Relaxed surfaces of SbSc4S3 (C2/m)

Miller indices refer to the conventional cell with roughly a = 12.6 Å, b = 3.8 Å, c = 6.6 Å, beta = 100.0°. A slab's termination, or an adsorbate's site, needn't be the most stable one. Unless it was free, the lattice is the bulk crystal's, which may come from another functional.

A (31-1) slab (12 S, 4 Sb and 16 Sc atoms), relaxed in r2SCAN+rVV10:
32
Lattice="7.591 0 0 3.7647 7.5983 0 0 0 23.2336" pbc="T T F"
Sb 9.459 5.7 7.058
S 1.928 1.911 7.475
Sc 0.107 0.059 7.639
S 5.693 1.932 7.57
S 5.716 5.702 7.659
Sc 7.532 3.737 7.832
Sc 3.77 0.095 7.857
Sc 3.856 3.758 7.864
Sc 2.041 2.055 10.1
Sb 7.601 0.034 10.334
Sc 5.561 2.017 10.273
S 7.573 3.748 10.313
Sc 5.766 5.6 10.316
Sc 9.392 5.591 10.281
S 7.582 7.582 10.337
S 3.805 3.892 10.362
Sb 1.863 1.845 12.9
S 5.647 1.896 12.897
Sc 7.463 3.877 12.917
S 9.424 5.585 12.872
S 5.656 5.729 12.92
Sc 3.837 3.886 12.952
Sc 7.668 7.46 12.961
Sc 11.188 7.422 13.133
Sc 5.694 1.783 15.377
Sc 5.697 5.74 15.402
Sc 9.373 5.719 15.369
Sc 1.766 1.82 15.595
S 7.513 3.775 15.574
S 7.536 7.546 15.664
S 11.3 7.566 15.759
Sb 3.77 3.777 16.175

A (101) slab (12 S, 4 Sb and 16 Sc atoms), relaxed in r2SCAN+rVV10:
32
Lattice="3.7708 0 0 0 15.2336 0 0 0 23.2425" pbc="T T F"
Sb 1.885 9.517 7.206
S 1.885 5.598 7.433
S 1.885 1.942 7.522
S 1.885 13.425 7.59
Sc 0 0.055 7.694
Sc 0 3.809 7.847
Sc 0 7.416 7.774
Sc 0 11.583 7.855
Sc 1.885 5.665 10.05
Sc 1.885 2.146 10.255
S 0 3.878 10.345
S 0 7.63 10.268
Sc 1.885 9.54 10.262
Sb 0 0.004 10.376
S 0 11.354 10.361
Sc 1.885 13.109 10.362
S 1.885 1.838 12.897
Sb 1.885 5.713 12.866
Sc 0 7.841 12.88
S 1.885 9.596 12.881
Sc 0 3.57 12.987
Sc 0 11.41 12.98
S 1.885 13.32 12.975
Sc 0 0.051 13.192
Sc 1.885 1.907 15.396
Sc 1.885 9.367 15.388
Sc 1.885 5.661 15.549
Sc 1.885 13.534 15.468
S 0 3.774 15.721
S 0 7.525 15.652
S 0 0.118 15.809
Sb 0 11.433 16.037
